Relaxed structures: Li on Ga2AsSb(001)

The contact is strained to fit the semiconductor's face, in one or more orientations, and the learned potential PET-MAD chose the terminations. DFT then relaxed each cell, with the semiconductor's middle held.

A periodic cell with two interfaces (As25Ga44Li55Sb26), relaxed in r2SCAN:
150
Lattice="4.1757 4.1757 0 -12.5272 8.3514 0 -1.8155 3.9666 37.5859" pbc="T T T"
Ga -2.088 2.088 0
Ga 2.088 2.088 0
Ga -6.264 6.264 0
Ga -2.088 6.264 0
Ga -6.264 10.439 0
Sb 0 2.088 1.579
Sb -8.351 6.264 1.579
Sb -4.176 6.264 1.579
Sb 0 6.264 1.579
Sb -8.351 10.439 1.579
Ga -4.176 4.176 3.158
Ga 0 4.176 3.158
Ga -8.351 8.351 3.158
Ga -4.176 8.351 3.158
Ga -8.351 12.527 3.158
As -2.088 4.176 4.531
As 2.088 4.176 4.531
As -10.439 8.351 4.531
As -6.264 8.351 4.531
As -2.088 8.351 4.531
Ga -2.096 2.092 5.907
Ga -6.23 6.264 5.907
Ga -2.098 6.272 5.91
Ga -10.477 10.442 5.901
Ga -6.271 10.432 5.93
Sb -0.016 2.124 7.5
Sb -8.336 6.242 7.511
Sb -4.171 6.302 7.494
Sb -0.003 6.327 7.473
Sb -8.397 10.405 7.509
Ga -4.211 4.211 9.1
Ga -0.026 4.273 9.054
Ga -8.351 12.549 9.081
Ga -8.371 8.29 9.192
Ga -4.149 8.342 9.195
Li -6.263 10.377 9.389
As 2.036 4.308 10.485
As -2.056 4.386 10.508
As -6.317 8.227 10.641
As -10.485 8.356 10.619
As -2.023 8.453 10.661
Li 0.434 2.195 10.934
Li -3.925 6.256 10.909
Li -9.177 10.572 11.18
Ga 1.389 6.4 11.682
Ga -1.178 6.5 12.193
Ga -6.278 6.313 12.325
Li -6.09 10.147 12.343
Li -8.384 8.031 12.512
Li -11.17 8.711 13.111
Li -2.389 4.463 13.221
Ga 1.669 4.112 13.337
Sb -0.552 2.31 13.482
Li -3.698 7.196 13.521
Li -5.271 4.643 13.73
Sb -8.652 10.463 13.833
Ga -3.906 9.944 14.249
Li -6.296 8.171 14.574
Li 1.405 6.341 15.031
Li -8.859 12.788 15.329
Li -0.69 4.207 15.378
Li -1.493 6.943 15.451
Li -10.937 10.629 15.527
Li -6.611 10.74 15.593
Li -8.83 8.537 15.734
Sb -3.441 4.927 15.816
Li -6.012 5.793 16.12
Li -3.907 7.755 16.392
Li -4.246 10.377 16.987
As -11.046 8.664 17.223
Sb 1.18 4.675 17.374
Sb -6.423 8.258 17.465
Li -12.95 10.345 17.563
Li -9.023 11.364 17.592
Li 0.258 7.287 17.877
Li -1.667 4.983 18.049
Li -6.496 10.713 18.549
Li -4.654 5.884 18.612
Li -8.994 8.679 18.771
Li -10.978 11.108 19.426
Li -4.696 8.748 19.681
Li -7.039 6.808 19.835
Li 2.081 6.07 19.872
Li -7.58 12.62 19.868
Li -2.341 6.621 20.405
Li 0.087 8.196 20.747
As -5.252 11.195 20.711
Li -0.654 4.414 20.846
Li -7.344 9.762 20.889
Sb -4.863 6.639 21.533
Li -9.713 9.412 21.59
Ga -12.26 10.379 21.759
Li -9.673 12.017 21.939
Li -2.377 8.691 22.266
Li -5.359 9.23 22.432
As -0.567 6.517 22.668
Li -7.797 7.272 22.697
Li -7.011 12.007 22.691
Li 1.947 6.387 22.785
Li -2.806 5.233 22.939
Ga 0.267 3.946 23.372
As -8.017 9.877 23.455
As -3.733 9.223 24.331
Li -5.415 6.879 24.367
Li -9.951 11.212 24.526
Li -1.892 7.539 24.686
Li -5.933 10.266 24.755
Li -8.397 14.344 24.882
Li 0.26 5.879 25.121
Ga -8.149 9.157 25.854
Ga -3.818 10.877 26.188
Li -3.881 8.093 26.735
Li -12.278 12.252 26.845
Sb -1.819 6.063 27.118
Li 0.315 8.11 27.136
Sb -10.168 14.379 27.059
Sb -10.276 10.189 27.171
Li -8.098 12.288 27.211
Sb -5.789 6.08 27.393
Sb -6.074 10.198 27.475
Ga -1.763 3.933 28.82
Ga -1.833 8.044 28.917
Ga -10.211 12.389 28.863
Ga -5.981 12.388 28.985
Ga -5.942 8.082 29.061
As 0.306 8.137 30.251
As -8.077 8.153 30.347
As -12.26 12.321 30.278
As -8.114 12.342 30.297
As -3.853 8.159 30.375
Ga -3.896 6.033 31.677
Ga 0.279 6.069 31.662
Ga -3.901 10.246 31.712
Ga -8.081 10.254 31.686
Ga -8.087 14.42 31.677
Sb -1.816 6.054 33.26
Sb -10.167 10.23 33.26
Sb -5.991 10.23 33.26
Sb -1.816 10.23 33.26
Sb -10.167 14.406 33.26
Ga -1.816 3.967 34.838
Ga -5.991 8.142 34.838
Ga -1.816 8.142 34.838
Ga -10.167 12.318 34.838
Ga -5.991 12.318 34.838
As -8.079 8.142 36.212
As -3.903 8.142 36.212
As 0.272 8.142 36.212
As -12.255 12.318 36.212
As -8.079 12.318 36.212

A periodic cell with two interfaces (As21Ga32Li49Sb17), relaxed in r2SCAN:
119
Lattice="4.1757 4.1757 0 -8.3514 8.3514 0 5.7729 -1.1544 36.6409" pbc="T T T"
Ga -2.088 2.088 0
Ga 2.088 2.088 0
Ga -6.264 6.264 0
Ga -2.088 6.264 0
Sb 0 2.088 1.579
Sb -4.176 6.264 1.579
Sb 0 6.264 1.579
Sb -4.176 10.439 1.579
Ga 0 4.176 3.158
Ga 4.176 4.176 3.158
Ga -4.176 8.351 3.158
Ga 0 8.351 3.158
As -2.088 4.176 4.531
As 2.088 4.176 4.531
As -6.264 8.351 4.531
As -2.088 8.351 4.531
Ga 2.159 2.119 5.912
Ga -2.21 6.261 5.875
Ga 2.14 6.264 5.852
Ga -2.118 10.388 5.935
Sb -0.024 6.319 7.387
Sb 0.006 1.974 7.497
Sb -4.203 6.392 7.611
Sb -4.143 10.421 7.692
Li -6.207 8.435 7.808
Ga -0.013 4.168 8.979
Ga 0.064 8.372 9.179
Li 2.008 6.142 9.256
Li -2.071 6.417 9.354
Ga 4.201 4.114 9.529
Ga -4.119 8.54 9.799
Li -2.079 10.819 10.03
As 1.875 4.017 10.608
As -2.005 4.123 10.57
As -1.734 8.451 10.913
Li 0.004 2.348 11.034
Li 2.178 1.183 11.211
Li -0.428 5.939 11.584
Li -3.76 6.807 11.754
Li 3.993 3.514 12.146
Li 2.229 5.966 12.351
Li 0.923 8.45 12.945
Li -2.131 10.121 12.941
Li 1.022 3.79 13.288
As 0.484 1.354 13.429
Li -1.782 7.494 13.53
Li 2.951 0.356 13.861
As 0.357 6.156 13.985
As -4.068 6.321 14.242
Li 2.796 6.618 14.907
Li 4.175 3.665 15.219
Li -1.772 5.729 15.417
Li 0.236 7.99 15.733
Li 1.503 1.945 15.783
Li -1.777 10.361 15.907
Li -3.761 8.261 15.972
Li 0.768 4.962 16.215
Li 0.501 10.046 17.686
Li 2.275 0.067 17.848
Li 3.249 5.912 17.757
Li 4.083 2.256 18.023
Li -1.688 7.867 18.009
Li -1.165 4.662 18.222
Li 0.82 6.99 18.714
Li 1.159 2.933 19.108
Ga -3.679 8.021 19.493
Li -1.654 10.335 19.493
Li 3.372 4.677 20.105
As 2.821 7.282 20.184
Li 6.198 4.632 20.724
Li -2.42 5.763 20.853
Li 0.418 4.942 21.059
Li -1.092 8.247 21.18
Li 4.687 1.653 21.439
As 2.306 2.926 21.474
Ga 4.233 6.224 22.044
Sb -0.712 11.078 22.039
Li 1.915 7.319 22.591
Ga 4.168 3.895 22.9
As -0.43 6.528 23.027
Li 2.422 0.986 23.399
Li 1.495 4.3 23.485
Li -2.729 7.323 23.666
Li -0.438 9.122 23.954
Ga -0.819 4.528 24.59
Li 3.68 6.011 24.719
Li 3.892 2.988 25.433
Li -0.484 7.136 25.652
Li 7.769 3.218 25.834
Sb 5.789 0.89 26.062
Sb 1.537 5.074 26.216
Sb 5.835 5.185 26.205
Sb 1.344 9.386 26.242
Ga 5.786 2.981 27.798
Li -0.621 5.083 27.808
Li 3.705 5.165 27.801
Ga 1.648 2.997 27.94
Ga 1.527 7.23 27.878
Ga -2.634 7.344 27.898
As 3.736 3.006 29.331
As 7.822 3.04 29.293
As -0.532 7.238 29.34
As 3.699 7.213 29.386
Ga 3.677 0.9 30.723
Ga -0.495 9.348 30.722
Ga 3.693 5.069 30.764
Ga -0.489 5.173 30.769
Sb 5.773 0.934 32.315
Sb 1.597 5.109 32.315
Sb 5.773 5.109 32.315
Sb 1.597 9.285 32.315
Ga 1.597 3.021 33.893
Ga 5.773 3.021 33.893
Ga -2.579 7.197 33.893
Ga 1.597 7.197 33.893
As 3.685 3.021 35.267
As 7.861 3.021 35.267
As -0.491 7.197 35.267
As 3.685 7.197 35.267

A periodic cell with two interfaces (As16Ga21Li35Sb12), relaxed in r2SCAN:
84
Lattice="4.1757 4.1757 0 -8.3514 4.1757 0 -3.8843 -1.4309 34.6549" pbc="T T T"
Ga -2.088 2.088 0
Ga 2.088 2.088 0
Ga -2.088 6.264 0
Sb -4.176 2.088 1.579
Sb 0 2.088 1.579
Sb -4.176 6.264 1.579
Ga -8.351 4.176 3.158
Ga -4.176 4.176 3.158
Ga 0 4.176 3.158
As -6.264 4.176 4.531
As -2.088 4.176 4.531
As 2.088 4.176 4.531
Ga -2.112 2.147 5.9
Ga -6.314 6.201 5.864
Ga -2.031 6.272 5.916
Sb -4.189 6.282 7.507
Sb -4.175 2.007 7.6
Sb 0.01 2.115 7.554
Li 2.031 4.19 7.617
Ga -4.143 4.189 9.211
Ga -8.262 4.179 9.346
Li -2.209 6.183 9.421
Li -1.959 2.215 9.464
Li -0.07 4.094 9.455
Li -6.233 6.229 9.491
As -2.027 0.066 10.733
As -6.142 4.08 10.792
As -2.247 4.222 10.932
Li -4.13 2.14 11.023
Li -6.363 6.25 12.146
Li -1.716 2.142 12.35
Li -8.392 4.145 12.411
Li -6.407 2.092 12.588
Li -4.119 4.244 12.881
Li 0.132 4.224 12.914
As 0.266 1.928 13.921
Li -5.751 6.318 14.932
Li -1.785 1.369 15.202
Li -7.51 4.006 15.301
Li -4.577 2.604 15.463
Li 0.136 3.596 15.749
Li -2.891 5.18 15.717
Li -5.444 4.712 17.524
Li -2.106 3.097 17.643
Li -3.93 1.227 18.047
Li -9.738 3.76 18.031
Li 0.516 2.12 18.533
Li -7.154 1.856 18.675
As -1.765 1.623 19.689
Li -4.322 3.564 19.736
As -5.545 5.87 19.813
Li -7.671 4.135 20.086
Li -1.309 4.072 20.16
Li -2.268 -0.488 20.897
As -5.83 2.211 21.168
Li -3.957 6.111 21.765
Li -0.621 1.949 21.944
Li -3.377 2.08 21.865
Li -5.993 4.609 22.188
Ga -1.8 4.311 22.693
Li -5.965 2.616 23.945
Li -10.123 2.885 24.125
Sb -7.984 4.825 24.19
Sb -3.845 0.611 24.331
Sb -3.983 4.821 24.308
Li -1.782 2.43 24.482
Ga -3.96 2.718 26.028
Ga 0.359 2.678 26.015
Ga -8.041 2.772 25.96
As -1.801 2.751 27.348
As -10.113 2.767 27.385
As -6.002 2.763 27.402
Ga -5.971 0.656 28.746
Ga -1.802 0.678 28.749
Ga -5.973 4.857 28.756
Sb -3.884 0.657 30.329
Sb -8.06 4.833 30.329
Sb -3.884 4.833 30.329
Ga -8.06 2.745 31.907
Ga -3.884 2.745 31.907
Ga 0.291 2.745 31.907
As -10.148 2.745 33.281
As -5.972 2.745 33.281
As -1.796 2.745 33.281

A periodic cell with two interfaces (As24Ga38Li54Sb21), relaxed in r2SCAN:
137
Lattice="4.1757 8.3514 0 -8.3514 4.1757 0 0.354 3.7525 34.1332" pbc="T T T"
Ga -2.088 2.088 0
Ga -6.264 6.264 0
Ga -2.088 6.264 0
Ga 2.088 6.264 0
Ga -2.088 10.439 0
Sb 0 2.088 1.579
Sb -4.176 6.264 1.579
Sb 0 6.264 1.579
Sb -4.176 10.439 1.579
Sb 0 10.439 1.579
Ga -4.176 4.176 3.158
Ga 0 4.176 3.158
Ga -4.176 8.351 3.158
Ga 0 8.351 3.158
Ga -4.176 12.527 3.158
As -6.264 4.176 4.531
As -2.088 4.176 4.531
As -6.264 8.351 4.531
As -2.088 8.351 4.531
As 2.088 8.351 4.531
Ga -2.016 2.035 5.919
Ga -6.27 6.191 5.913
Ga -2.17 6.254 5.863
Ga 2.066 6.337 5.911
Ga -2.104 10.487 5.899
Li -6.22 8.342 7.438
Sb 0.013 10.55 7.546
Sb 0.037 2.276 7.623
Sb -0.063 6.177 7.571
Sb -4.214 6.273 7.648
Li -2.135 8.304 7.584
Sb -4.163 10.353 7.609
Li -2.053 4.173 7.685
Ga -4.055 12.598 9.034
Ga 0.141 8.384 9.14
Ga -4.088 4.25 9.527
Li -4.095 8.289 9.591
Li -1.886 10.536 9.585
Li 1.674 5.939 9.66
Li -6.517 6.574 9.921
Li -1.912 6.038 10.024
As 2.237 8.351 10.398
Li -1.866 2.68 10.574
As -1.666 8.422 10.916
As -2.277 12.6 10.905
Li -4.369 10.628 11.116
As -6.004 8.515 11.433
Li 0.583 9.39 12.071
Li -3.749 4.388 12.248
Li -3.724 7.653 12.236
Li 1.618 6.668 12.291
Li 3.493 9.074 12.534
Li -2.078 10.629 12.595
Li 0.123 4.165 12.806
Li -6.181 6.189 12.758
As -2.037 2.839 13.168
Li -1.224 7.221 13.274
Li -5.178 9.212 13.777
Li -2.361 4.697 14.886
Li 0.786 9.914 14.921
Li 3.537 10.321 15.122
Li -4.205 6.879 15.225
Li 1.363 7.188 15.189
Li -2.306 9.163 15.181
Li -4.092 11.66 15.235
Li 1.214 4.298 15.723
Li -1.301 12.697 15.735
As 2.3 8.867 16.844
Li -1.13 6.039 17.026
As -3.634 5.431 17.148
Li -4.365 9.647 17.119
As -1.943 10.627 17.112
Li -0.231 8.699 17.47
Li 0.771 11.227 17.506
Li -5.779 6.929 17.892
Li -3.796 12.392 17.92
Li -0.514 2.487 17.954
Li 1.661 6.758 18.275
Li -2.956 7.565 18.364
Li -1.282 12.594 18.683
Li -2.172 4.921 19.144
As -0.669 7.094 19.426
Li 2.165 9.199 19.465
Li 0.608 4.734 19.634
Li -1.748 9.6 19.592
Sb -4.98 9.085 19.705
Ga -3.246 14.068 19.956
Li -4.795 6.439 20.519
Ga -1.069 3.107 20.651
Li -3.745 11.441 20.771
Li 0.625 11.502 21.393
Li 0.156 8.287 21.523
Li -1.372 5.745 21.603
Li -3.237 8.425 21.641
Li -5.971 10.502 21.9
Ga 2.639 9.353 22
Li -6.909 7.65 22.066
Ga -2.003 13.147 22.096
Ga -1.664 10.482 22.261
Li -1.566 3.637 23.375
Sb -3.859 5.843 23.389
Sb 0.36 5.902 23.747
Sb -3.87 10.085 23.828
Sb 0.436 10.021 23.937
Sb -3.823 14.057 23.931
Li -1.707 7.938 23.974
Li 2.458 7.826 24.085
Ga -3.994 7.846 25.292
Ga 0.359 3.811 25.414
Ga 0.363 12.234 25.356
Ga 0.34 7.854 25.619
Ga -3.674 12.05 25.599
As -5.947 7.92 26.823
As -1.831 7.912 26.829
As 2.443 12.16 26.808
As 2.484 7.93 26.916
As -1.626 12.135 26.9
Ga -1.734 5.846 28.221
Ga -5.909 9.998 28.23
Ga -1.722 10.003 28.214
Ga 2.438 10.073 28.211
Ga -1.737 14.215 28.238
Sb -3.822 5.84 29.807
Sb 0.354 5.84 29.807
Sb -3.822 10.016 29.807
Sb 0.354 10.016 29.807
Sb -3.822 14.192 29.807
Ga 0.354 3.753 31.386
Ga -3.822 7.928 31.386
Ga 0.354 7.928 31.386
Ga -3.822 12.104 31.386
Ga 0.354 12.104 31.386
As -5.91 7.928 32.759
As -1.734 7.928 32.759
As 2.442 7.928 32.759
As -1.734 12.104 32.759
As 2.442 12.104 32.759
